Relaxed surfaces of SiFe2Co (F-43m)

Miller indices refer to the conventional cell with roughly a = 5.6 Å. A slab's termination, or an adsorbate's site, needn't be the most stable one. Unless it was free, the lattice is the bulk crystal's, which may come from another functional.

A (110) slab (6 Co, 12 Fe and 6 Si atoms, net moment 35.4 μB), relaxed in r2SCAN:
24
Lattice="3.9359 0 0 0 5.5663 0 0 0 23.9798" pbc="T T F"
Fe 1.968 1.325 6.922
Fe 0 2.801 7.066
Co 1.968 4.2 7.099
Si 0 5.52 7.077
Fe 1.968 0.022 9.033
Co 0 1.405 9.009
Si 1.968 2.788 9.026
Fe 0 4.17 9.04
Si 0 0.011 11.014
Fe 1.968 1.4 11.004
Fe 0 2.788 11.007
Co 1.968 4.183 10.999
Fe 1.968 0.005 12.973
Co 0 1.4 12.981
Si 1.968 2.795 12.966
Fe 0 4.183 12.976
Fe 1.968 1.387 14.94
Fe 0 2.805 14.946
Si 0 0.005 14.954
Co 1.968 4.188 14.971
Fe 1.968 0.018 16.913
Co 0 1.417 16.881
Si 1.968 2.737 16.903
Fe 0 4.108 17.058

A (331) slab (9 Co, 18 Fe and 9 Si atoms, net moment 53.7 μB), relaxed in r2SCAN with the first 14 atoms held:
36
Lattice="3.9359 0 0 1.968 8.5782 0 0 0 25.3136" pbc="T T F"
Fe 3.936 3.612 10.582
Fe 1.968 2.257 10.901
Si 3.936 0.903 11.22
Co 3.936 8.127 11.539
Fe 1.968 6.772 11.859
Fe 3.936 5.418 12.178
Si 1.968 4.063 12.497
Co 3.936 2.709 12.816
Fe 1.968 1.354 13.136
Fe 0 0 13.455
Si 3.936 7.224 13.774
Co 1.968 5.869 14.093
Fe 3.936 4.515 14.413
Fe 1.968 3.16 14.732
Fe 1.968 1.235 7.159
Si 1.968 8.407 7.422
Co 3.936 7.215 7.777
Fe 1.968 5.872 8.029
Fe 3.936 4.455 8.206
Si 1.968 3.176 8.709
Co 3.936 1.834 8.827
Fe 1.968 0.454 9.339
Fe 1.968 7.658 9.652
Si 3.936 6.322 9.949
Co 1.968 4.97 10.239
Si 3.936 1.802 15.04
Co 1.968 0.47 15.406
Fe 1.968 7.694 15.663
Fe 3.936 6.294 16.024
Si 1.968 4.894 16.429
Co 3.936 3.579 16.629
Fe 1.968 2.29 16.988
Fe 3.936 0.911 17.443
Si 3.936 8.103 17.614
Co 1.968 6.813 17.826
Fe 3.936 5.398 18.152

A (111) slab (4 Co, 8 Fe and 4 Si atoms, net moment 23.4 μB), relaxed in r2SCAN with the first 6 atoms held:
16
Lattice="3.9359 0 0 -1.968 3.4086 0 0 0 26.1913" pbc="T T F"
Si 0 2.272 11.087
Co 1.968 1.136 11.891
Fe 0 0 12.694
Fe 0 2.272 13.497
Si 1.968 1.136 14.301
Co 0 0 15.104
Fe 1.968 1.136 7.145
Si 0 0 7.94
Co 0 2.272 8.499
Fe 1.968 1.136 9.491
Fe 0 0 10.288
Fe 0 2.272 15.881
Fe 1.968 1.136 16.748
Si 0 0 17.631
Co 0 2.272 18.233
Fe 1.968 1.136 19.065

A (210) slab (18 Co, 36 Fe and 18 Si atoms, net moment 109.3 μB), relaxed in r2SCAN:
72
Lattice="5.5663 0 0 0 12.4465 0 0 0 25.3419" pbc="T T F"
Co 1.409 5.677 7.147
Fe 4.173 5.877 7.052
Si 0.008 3.845 7.707
Fe 2.797 3.784 7.727
Fe 5.553 9.967 7.679
Si 2.808 9.884 7.765
Fe 1.403 7.991 8.098
Fe 4.244 1.865 8.18
Co 1.346 1.934 8.341
Co 4.189 8.062 8.286
Fe 2.759 0.011 8.825
Si 0.03 0.021 8.928
Si 2.778 6.216 9.01
Fe 5.563 6.211 8.978
Co 1.365 10.554 9.49
Fe 4.195 10.592 9.491
Fe 1.4 4.344 9.597
Co 4.163 4.351 9.579
Fe 2.77 8.7 10.142
Si 2.792 2.474 10.172
Fe 5.549 2.492 10.199
Si 5.554 8.691 10.174
Fe 1.413 0.611 10.768
Co 4.156 0.611 10.752
Fe 4.171 6.843 10.829
Co 1.389 6.851 10.813
Fe 0.001 11.209 11.4
Si 2.777 11.189 11.407
Fe 2.779 4.976 11.462
Si 5.56 4.978 11.472
Fe 1.384 9.331 12.018
Co 4.164 9.334 12.009
Co 1.389 3.103 12.066
Fe 4.168 3.11 12.072
Fe 2.784 1.245 12.671
Si 5.559 1.245 12.671
Si 2.777 7.468 12.671
Fe 5.562 7.468 12.671
Fe 1.384 5.605 13.324
Co 4.164 5.601 13.333
Co 1.389 11.833 13.276
Fe 4.168 11.825 13.27
Fe 0.001 3.726 13.942
Si 2.777 3.747 13.935
Fe 2.779 9.96 13.88
Si 5.56 9.958 13.869
Co 1.389 8.085 14.529
Fe 4.171 8.093 14.513
Fe 1.413 1.878 14.574
Co 4.156 1.878 14.59
Fe 5.549 12.444 15.142
Si 2.792 0.015 15.17
Fe 2.77 6.236 15.199
Si 5.554 6.245 15.168
Fe 1.4 10.592 15.745
Co 4.163 10.585 15.762
Fe 4.195 4.344 15.851
Co 1.365 4.382 15.852
Si 2.778 8.72 16.332
Si 0.03 2.468 16.413
Fe 5.563 8.725 16.364
Fe 2.759 2.479 16.517
Co 1.346 0.555 17.001
Co 4.189 6.874 17.056
Fe 4.244 0.624 17.162
Fe 1.403 6.945 17.244
Si 2.808 5.051 17.577
Si 0.008 11.091 17.635
Fe 2.797 11.151 17.615
Fe 5.553 4.969 17.663
Co 1.409 9.259 18.195
Fe 4.173 9.058 18.289
